Relaxed point defects in ScBO3 (R-3c)

Each is one defect in a periodic cell, named by the atoms that it adds and removes. Nearby atoms may have rearranged, and its site needn't be the most stable one. Unless it was free, the lattice is the bulk crystal's, which may come from another functional.

One O vacancy (B16O47Sc16, charge +2), loosely relaxed in r2SCAN:
79
Lattice="-4.7628 -8.2495 0 -9.5256 0 0 -4.7628 -2.7498 -10.1988" pbc="T T T"
Sc -4.759 -2.753 -10.173
O -8.794 -6.716 -8.968
O -10.872 -5.577 -9.021
B -9.497 -5.547 -9.025
O -8.86 -4.336 -9.006
B -16.66 -9.661 -8.869
O -13.273 -9.645 -8.914
B -11.896 -9.645 -8.88
O -15.986 -8.461 -8.923
O -11.202 -8.452 -8.901
O -13.587 -6.707 -8.923
B -14.275 -5.512 -8.917
O -6.129 -5.509 -8.915
O -13.569 -4.325 -8.913
O -11.199 -2.605 -8.881
O -8.511 -9.697 -8.781
O -6.436 -2.59 -8.818
Sc -11.787 -4.299 -7.814
Sc -14.294 -8.263 -7.665
Sc -9.498 -8.181 -7.692
Sc -7.275 -4.21 -7.738
O -5.395 -4.005 -6.459
O -7.839 -8.105 -6.351
O -12.612 -8.034 -6.352
B -7.149 -6.902 -6.366
B -11.911 -6.847 -6.382
O -10.535 -6.844 -6.408
O -7.848 -5.715 -6.395
O -12.601 -5.644 -6.395
O -10.242 -3.937 -6.413
O -8.148 -2.75 -6.374
B -5.346 -2.751 -6.364
B -9.535 -2.75 -6.373
O -15.003 -9.81 -6.333
O -10.167 -9.745 -6.284
O -15.298 -6.907 -6.339
Sc -14.26 -5.573 -5.053
Sc -9.529 -5.484 -5.084
Sc -12.041 -9.54 -5.006
Sc -7.019 -9.448 -4.929
O -3.749 -4.055 -3.964
B -11.897 -4.09 -3.878
B -7.132 -4.106 -3.87
O -11.201 -2.896 -3.865
O -6.434 -2.912 -3.936
O -10.892 -8.241 -3.831
B -9.512 -8.239 -3.831
O -13.555 -7.036 -3.777
O -8.827 -7.043 -3.823
O -11.223 -5.29 -3.824
O -6.438 -5.298 -3.846
O -8.51 -4.106 -3.833
O -4.042 -1.177 -3.837
B -14.26 -8.203 -3.719
O -6.11 -8.169 -3.724
O -8.861 -1.165 -3.739
Sc -4.762 -2.747 -2.577
Sc -11.871 -6.857 -2.513
Sc -7.159 -6.818 -2.502
Sc -9.523 -2.773 -2.518
O -7.817 -8.425 -1.261
O -10.211 -6.69 -1.267
O -12.906 -5.501 -1.272
B -9.533 -5.5 -1.273
O -8.162 -5.499 -1.273
B -4.759 -5.5 -1.274
O -10.212 -4.311 -1.28
O -5.451 -4.308 -1.308
O -7.816 -2.576 -1.289
O -3.061 -2.575 -1.304
B -7.136 -1.373 -1.279
O -5.756 -1.367 -1.302
B -2.373 -1.378 -1.271
O -12.587 -8.426 -1.245
O -5.452 -6.692 -1.24
O -10.519 -1.385 -1.245
Sc -9.524 -8.229 -0.033
Sc -7.158 -4.18 -0.046
Sc -11.87 -4.143 -0.033

One O vacancy (B16O47Sc16), relaxed in r2SCAN:
79
Lattice="-4.7628 -8.2495 0 -9.5256 0 0 -4.7628 -2.7498 -10.1988" pbc="T T T"
Sc -11.904 -6.866 -10.193
Sc -7.154 -6.875 -10.196
Sc -9.526 -2.753 -10.182
O -13.601 -4.316 -8.961
B -16.671 -9.623 -8.926
O -13.285 -9.617 -8.922
B -11.908 -9.617 -8.923
O -8.523 -9.619 -8.938
O -15.982 -8.43 -8.923
O -11.219 -8.423 -8.919
O -13.609 -6.7 -8.923
O -8.848 -6.685 -8.915
B -14.297 -5.506 -8.936
O -10.917 -5.478 -8.9
B -9.534 -5.486 -8.898
O -6.148 -5.497 -8.92
O -8.831 -4.3 -8.894
O -11.227 -2.572 -8.907
O -6.453 -2.561 -8.919
Sc -9.523 -8.256 -7.651
Sc -14.291 -8.257 -7.644
Sc -11.976 -4.106 -7.634
Sc -7.114 -4.105 -7.631
O -15.026 -9.815 -6.386
O -10.107 -9.829 -6.356
O -12.585 -8.081 -6.381
O -7.831 -8.062 -6.38
O -15.286 -6.869 -6.38
B -11.899 -6.884 -6.372
O -10.521 -6.884 -6.366
B -7.138 -6.867 -6.374
O -12.591 -5.689 -6.37
O -7.821 -5.668 -6.364
O -10.261 -3.936 -6.364
O -5.339 -3.921 -6.392
B -9.555 -2.751 -6.374
O -8.171 -2.75 -6.373
B -4.577 -2.748 -6.374
Sc -9.528 -5.494 -5.103
Sc -4.76 -5.494 -5.098
Sc -7.111 -1.394 -5.117
Sc -2.445 -1.394 -5.111
O -8.832 -1.203 -3.852
B -14.297 -8.265 -3.848
O -10.91 -8.251 -3.826
O -6.154 -8.272 -3.846
B -9.533 -8.243 -3.81
O -13.612 -7.066 -3.831
O -8.845 -7.05 -3.823
O -11.216 -5.319 -3.823
O -6.456 -5.326 -3.824
B -11.906 -4.127 -3.822
O -8.522 -4.131 -3.825
B -7.145 -4.131 -3.823
O -3.759 -4.128 -3.812
O -11.226 -2.929 -3.84
O -6.455 -2.938 -3.827
O -4.073 -1.184 -3.786
Sc -11.916 -6.875 -2.551
Sc -7.144 -6.884 -2.552
Sc -9.529 -2.749 -2.563
Sc -4.768 -2.755 -2.541
O -12.601 -8.434 -1.279
O -7.836 -8.429 -1.262
O -10.217 -6.696 -1.271
O -5.455 -6.694 -1.28
O -12.915 -5.5 -1.273
B -9.527 -5.5 -1.272
O -8.147 -5.501 -1.272
B -4.767 -5.5 -1.274
O -10.218 -4.305 -1.275
O -5.455 -4.305 -1.268
O -7.835 -2.572 -1.286
O -3.075 -2.568 -1.269
O -10.532 -1.378 -1.281
B -7.147 -1.378 -1.276
O -5.768 -1.376 -1.265
B -2.385 -1.375 -1.272
Sc -4.77 -8.246 -0.009

One O vacancy (B16O47Sc16, charge -2), relaxed in r2SCAN:
79
Lattice="-4.7628 -8.2495 0 -9.5256 0 0 -4.7628 -2.7498 -10.1988" pbc="T T T"
Sc -7.192 -6.881 -10.169
Sc -9.535 -2.756 -10.157
Sc -11.895 -6.851 -10.149
O -8.513 -9.563 -9.151
B -16.672 -9.621 -8.984
B -14.306 -5.508 -8.972
O -6.16 -5.497 -8.956
O -13.605 -4.331 -9.036
O -13.282 -9.61 -8.914
B -11.903 -9.599 -8.919
O -15.979 -8.426 -8.906
O -11.206 -8.419 -8.909
O -13.63 -6.709 -8.932
O -8.848 -6.69 -8.872
O -10.93 -5.485 -8.891
B -9.558 -5.499 -8.869
O -8.847 -4.302 -8.887
O -11.24 -2.568 -8.947
O -6.44 -2.54 -8.916
Sc -9.435 -8.418 -7.602
Sc -14.301 -8.244 -7.614
Sc -7.096 -4.103 -7.638
Sc -12.117 -3.985 -7.51
O -5.293 -3.923 -6.583
O -15.023 -9.818 -6.405
O -12.557 -8.121 -6.412
O -7.793 -8.003 -6.353
B -11.858 -6.927 -6.401
O -10.485 -6.94 -6.358
O -15.247 -6.813 -6.384
O -12.556 -5.746 -6.394
B -4.454 -2.754 -6.373
B -9.549 -2.748 -6.373
O -8.161 -2.747 -6.373
B -7.095 -6.823 -6.344
O -7.79 -5.627 -6.33
O -10.256 -3.929 -6.341
O -10.052 -9.832 -6.166
Sc -2.598 -1.519 -5.242
Sc -9.545 -5.506 -5.135
Sc -14.198 -5.331 -5.148
Sc -7.092 -1.391 -5.112
B -14.323 -8.252 -3.877
O -6.169 -8.267 -3.852
O -13.614 -7.061 -3.875
O -8.848 -1.2 -3.859
O -10.924 -8.25 -3.79
B -9.544 -8.24 -3.774
O -8.867 -7.04 -3.815
O -11.214 -5.324 -3.838
O -6.444 -5.331 -3.837
B -7.142 -4.15 -3.828
B -11.91 -4.129 -3.762
O -8.521 -4.14 -3.835
O -6.444 -2.959 -3.831
O -11.242 -2.933 -3.801
O -4.082 -1.168 -3.71
O -3.751 -4.186 -3.598
Sc -11.959 -6.867 -2.577
Sc -7.135 -6.9 -2.595
Sc -9.54 -2.744 -2.59
Sc -4.781 -2.743 -2.513
O -12.62 -8.444 -1.314
O -10.236 -6.695 -1.27
O -5.457 -6.694 -1.312
O -12.92 -5.499 -1.273
B -9.535 -5.501 -1.273
O -8.157 -5.501 -1.272
B -4.772 -5.5 -1.274
O -10.237 -4.307 -1.28
O -7.833 -2.582 -1.304
O -10.546 -1.384 -1.301
B -7.161 -1.382 -1.28
B -2.397 -1.37 -1.268
O -7.835 -8.42 -1.245
O -5.458 -4.306 -1.237
O -3.093 -2.558 -1.235
O -5.783 -1.37 -1.244
Sc -0.02 -0.009 -0.037

One O vacancy (B16O47Sc16, charge -4), loosely relaxed in r2SCAN:
79
Lattice="-4.7628 -8.2495 0 -9.5256 0 0 -4.7628 -2.7498 -10.1988" pbc="T T T"
Sc -9.519 -10.969 -10.16
Sc -16.73 -7.025 -10.124
Sc -11.882 -6.875 -10.137
Sc -9.596 -2.754 -10.127
O -8.473 -9.442 -9.342
O -13.645 -4.351 -9.067
O -6.17 -5.557 -8.977
B -14.317 -5.532 -9
O -11.264 -2.572 -9.003
O -13.308 -9.606 -8.903
B -11.929 -9.621 -8.918
O -11.202 -8.464 -8.927
O -13.612 -6.717 -8.948
O -8.835 -6.704 -8.866
O -10.927 -5.526 -8.939
B -9.566 -5.53 -8.884
O -8.876 -4.321 -8.899
O -6.503 -2.58 -8.927
B -16.739 -9.627 -8.686
O -15.959 -8.405 -8.746
Sc -7.132 -4.161 -7.67
Sc -9.307 -8.573 -7.621
Sc -14.285 -8.195 -7.592
Sc -12.18 -3.794 -7.532
O -5.448 -3.961 -6.534
B -4.562 -2.799 -6.507
O -12.527 -8.079 -6.389
B -11.831 -6.878 -6.409
O -10.463 -6.908 -6.368
O -12.541 -5.698 -6.408
O -8.121 -2.757 -6.383
B -9.504 -2.725 -6.352
O -14.913 -9.764 -6.344
O -15.255 -6.793 -6.336
B -7.103 -6.813 -6.282
O -7.813 -5.628 -6.322
O -10.239 -3.882 -6.315
O -10.074 -9.863 -6.15
O -7.797 -7.98 -6.217
Sc -2.557 -1.535 -5.336
Sc -9.556 -5.493 -5.153
Sc -14.191 -5.312 -5.176
Sc -7.082 -1.388 -5.125
B -14.297 -8.247 -3.872
O -13.592 -7.055 -3.882
O -10.899 -8.256 -3.808
O -6.138 -8.264 -3.841
B -9.519 -8.241 -3.793
O -8.872 -7.026 -3.792
O -11.23 -5.314 -3.838
O -6.445 -5.329 -3.82
B -11.906 -4.11 -3.789
O -8.517 -4.124 -3.822
B -7.138 -4.144 -3.81
O -6.435 -2.956 -3.804
O -11.227 -2.923 -3.809
O -8.822 -1.192 -3.843
O -3.754 -4.13 -3.663
O -4.055 -1.168 -3.744
Sc -11.943 -6.896 -2.579
Sc -7.135 -6.938 -2.596
Sc -9.549 -2.723 -2.565
Sc -4.746 -2.715 -2.508
O -12.929 -5.475 -1.402
O -12.629 -8.463 -1.349
O -10.253 -6.68 -1.258
O -5.466 -6.684 -1.34
B -9.53 -5.501 -1.276
O -8.156 -5.523 -1.279
B -4.778 -5.497 -1.329
O -10.223 -4.307 -1.278
O -5.457 -4.302 -1.257
O -7.833 -2.599 -1.301
O -10.552 -1.373 -1.292
B -7.169 -1.394 -1.293
O -5.791 -1.374 -1.264
O -7.858 -8.448 -1.247
O -3.078 -2.591 -1.21
B -2.4 -1.392 -1.245

One O vacancy (B16O47Sc16, charge -3, atomic moments summing to 0.8 μB), loosely relaxed in r2SCAN:
79
Lattice="-4.7628 -8.2495 0 -9.5256 0 0 -4.7628 -2.7498 -10.1988" pbc="T T T"
Sc -7.201 -6.892 -10.163
Sc -9.55 -2.763 -10.158
Sc -11.89 -6.845 -10.143
O -8.513 -9.552 -9.172
B -16.674 -9.619 -8.967
B -14.304 -5.496 -8.962
O -6.161 -5.515 -8.956
O -13.63 -4.31 -9.018
O -11.243 -2.564 -8.968
O -13.289 -9.613 -8.92
B -11.911 -9.609 -8.927
O -15.976 -8.424 -8.897
O -11.214 -8.43 -8.913
O -13.619 -6.693 -8.926
O -8.84 -6.695 -8.87
O -10.929 -5.503 -8.908
B -9.566 -5.513 -8.878
O -8.86 -4.311 -8.904
O -6.454 -2.551 -8.93
Sc -9.431 -8.463 -7.591
Sc -14.297 -8.238 -7.601
Sc -7.128 -4.12 -7.647
Sc -12.124 -3.884 -7.429
O -5.393 -3.925 -6.571
O -14.959 -9.81 -6.413
O -12.554 -8.092 -6.408
O -7.786 -8.033 -6.36
B -11.854 -6.899 -6.401
O -10.481 -6.927 -6.368
O -15.245 -6.825 -6.371
O -12.547 -5.717 -6.38
O -8.127 -2.75 -6.373
B -4.555 -2.753 -6.373
B -9.512 -2.748 -6.371
B -7.093 -6.852 -6.34
O -7.789 -5.656 -6.332
O -10.198 -3.935 -6.327
O -10.155 -9.832 -6.173
Sc -2.6 -1.616 -5.323
Sc -4.673 -5.29 -5.155
Sc -9.533 -5.512 -5.142
Sc -7.125 -1.38 -5.098
B -14.329 -8.238 -3.865
O -13.602 -7.057 -3.875
B -9.54 -8.253 -3.784
O -10.923 -8.238 -3.79
O -6.166 -8.248 -3.833
O -8.86 -7.054 -3.816
O -11.211 -5.327 -3.844
O -6.448 -5.322 -3.829
B -11.909 -4.132 -3.773
O -8.523 -4.136 -3.826
B -7.144 -4.142 -3.817
O -11.242 -2.938 -3.781
O -6.453 -2.95 -3.814
O -8.86 -1.191 -3.838
O -4.101 -1.189 -3.729
O -3.747 -4.198 -3.579
Sc -11.961 -6.862 -2.581
Sc -7.133 -6.904 -2.604
Sc -9.549 -2.743 -2.589
Sc -4.775 -2.741 -2.526
O -12.621 -8.443 -1.32
O -7.845 -8.425 -1.255
O -10.238 -6.693 -1.269
O -5.461 -6.692 -1.315
O -12.924 -5.501 -1.275
B -9.535 -5.5 -1.272
O -8.161 -5.501 -1.271
B -4.777 -5.5 -1.274
O -10.239 -4.308 -1.275
O -7.845 -2.578 -1.293
O -10.553 -1.382 -1.3
B -7.165 -1.383 -1.28
B -2.403 -1.371 -1.268
O -5.459 -4.306 -1.234
O -3.094 -2.561 -1.229
O -5.79 -1.373 -1.25
Sc -0.017 -0.011 -0.024

One O vacancy (B16O47Sc16, charge -1, atomic moments summing to 0.7 μB), loosely relaxed in r2SCAN:
79
Lattice="-4.7628 -8.2495 0 -9.5256 0 0 -4.7628 -2.7498 -10.1988" pbc="T T T"
Sc -7.174 -6.873 -10.186
Sc -11.901 -6.847 -10.171
Sc -9.535 -2.76 -10.171
B -16.669 -9.615 -8.956
O -8.52 -9.586 -9.024
B -14.304 -5.511 -8.952
O -13.616 -4.324 -8.999
O -13.285 -9.616 -8.922
B -11.908 -9.609 -8.924
O -15.976 -8.422 -8.923
O -11.217 -8.42 -8.922
O -13.618 -6.705 -8.925
O -8.852 -6.678 -8.9
O -10.922 -5.471 -8.904
B -9.547 -5.48 -8.885
O -6.157 -5.502 -8.932
O -8.832 -4.294 -8.885
O -11.231 -2.56 -8.931
O -6.447 -2.549 -8.915
Sc -14.295 -8.254 -7.631
Sc -9.497 -8.298 -7.638
Sc -7.09 -4.103 -7.625
Sc -12.049 -4.039 -7.57
O -15.019 -9.818 -6.403
O -12.566 -8.1 -6.397
O -7.818 -8.034 -6.388
O -15.27 -6.851 -6.38
B -11.884 -6.899 -6.38
O -10.508 -6.904 -6.365
B -7.121 -6.85 -6.366
O -12.579 -5.715 -6.36
O -5.293 -3.925 -6.444
B -9.547 -2.75 -6.373
O -8.16 -2.749 -6.373
B -4.492 -2.748 -6.373
O -10.064 -9.827 -6.3
O -7.799 -5.648 -6.345
O -10.253 -3.931 -6.345
Sc -2.522 -1.458 -5.177
Sc -14.263 -5.457 -5.112
Sc -9.535 -5.497 -5.118
Sc -7.089 -1.395 -5.121
B -14.312 -8.27 -3.859
O -8.834 -1.208 -3.86
O -6.161 -8.278 -3.838
O -10.92 -8.246 -3.815
B -9.542 -8.239 -3.794
O -13.616 -7.072 -3.846
O -8.856 -7.045 -3.821
O -11.213 -5.328 -3.823
O -6.453 -5.329 -3.823
B -11.907 -4.135 -3.794
O -8.523 -4.135 -3.826
B -7.146 -4.141 -3.822
O -6.45 -2.951 -3.83
O -11.233 -2.94 -3.816
O -3.758 -4.163 -3.732
O -4.091 -1.177 -3.748
Sc -11.937 -6.878 -2.561
Sc -7.143 -6.9 -2.573
Sc -9.535 -2.742 -2.576
Sc -4.772 -2.748 -2.533
O -12.609 -8.438 -1.291
O -7.834 -8.426 -1.251
O -10.225 -6.695 -1.273
O -5.459 -6.694 -1.29
O -12.92 -5.499 -1.275
B -9.53 -5.5 -1.273
O -8.152 -5.5 -1.271
B -4.773 -5.5 -1.274
O -10.226 -4.306 -1.275
O -5.459 -4.307 -1.258
O -7.834 -2.575 -1.297
O -3.083 -2.564 -1.258
O -10.539 -1.381 -1.285
B -7.154 -1.379 -1.279
O -5.776 -1.373 -1.262
B -2.391 -1.373 -1.269
Sc -4.772 -8.253 -0.018

One O vacancy (B16O47Sc16, charge +1, atomic moments summing to 0.5 μB), relaxed in r2SCAN:
79
Lattice="-4.7628 -8.2495 0 -9.5256 0 0 -4.7628 -2.7498 -10.1988" pbc="T T T"
O -10.889 -5.522 -8.954
O -8.519 -9.662 -8.859
B -16.667 -9.643 -8.899
O -13.283 -9.628 -8.92
B -11.904 -9.627 -8.911
O -15.985 -8.447 -8.924
O -11.214 -8.433 -8.917
O -13.599 -6.701 -8.923
O -8.821 -6.702 -8.937
B -14.29 -5.508 -8.925
B -9.505 -5.514 -8.948
O -6.142 -5.501 -8.914
O -13.589 -4.319 -8.937
O -8.837 -4.315 -8.932
O -11.215 -2.591 -8.897
O -6.45 -2.572 -8.894
Sc -14.292 -8.259 -7.654
Sc -9.519 -8.222 -7.667
Sc -11.868 -4.225 -7.743
Sc -7.178 -4.133 -7.672
O -15.036 -9.812 -6.366
O -12.601 -8.064 -6.363
O -7.838 -8.078 -6.364
O -15.294 -6.886 -6.362
B -11.909 -6.872 -6.372
O -10.531 -6.867 -6.383
B -7.146 -6.879 -6.374
O -12.6 -5.672 -6.384
O -7.836 -5.685 -6.383
O -5.389 -3.953 -6.404
O -10.273 -3.938 -6.382
B -9.567 -2.751 -6.374
O -8.184 -2.751 -6.374
B -4.829 -2.749 -6.374
O -10.155 -9.796 -6.344
Sc -11.943 -9.617 -5.079
Sc -14.282 -5.526 -5.081
Sc -9.529 -5.493 -5.092
Sc -7.104 -9.524 -5.001
O -3.756 -4.088 -3.889
O -11.215 -2.91 -3.85
O -6.451 -2.928 -3.854
O -10.905 -8.25 -3.833
B -14.267 -8.237 -3.798
B -9.528 -8.243 -3.82
O -6.125 -8.228 -3.793
O -8.836 -7.051 -3.822
O -13.584 -7.048 -3.808
O -11.221 -5.302 -3.822
O -6.451 -5.316 -3.829
B -11.904 -4.106 -3.849
O -8.52 -4.121 -3.828
B -7.142 -4.122 -3.836
O -8.836 -1.187 -3.814
O -4.062 -1.182 -3.81
Sc -11.893 -6.867 -2.535
Sc -7.151 -6.853 -2.523
Sc -9.521 -2.758 -2.541
Sc -4.766 -2.754 -2.55
O -12.593 -8.428 -1.266
O -7.826 -8.429 -1.266
O -10.213 -6.693 -1.27
O -5.454 -6.692 -1.263
O -12.912 -5.5 -1.272
B -9.531 -5.5 -1.273
O -8.153 -5.5 -1.273
B -4.764 -5.499 -1.273
O -10.215 -4.307 -1.277
O -5.455 -4.306 -1.284
O -7.825 -2.571 -1.283
O -3.067 -2.572 -1.282
O -10.524 -1.381 -1.268
B -7.14 -1.373 -1.277
O -5.761 -1.372 -1.278
B -2.378 -1.378 -1.271
Sc -9.52 -8.243 -0.007
Sc -4.766 -8.247 0
Sc -11.895 -4.131 -0.012
Sc -7.154 -4.147 -0.023
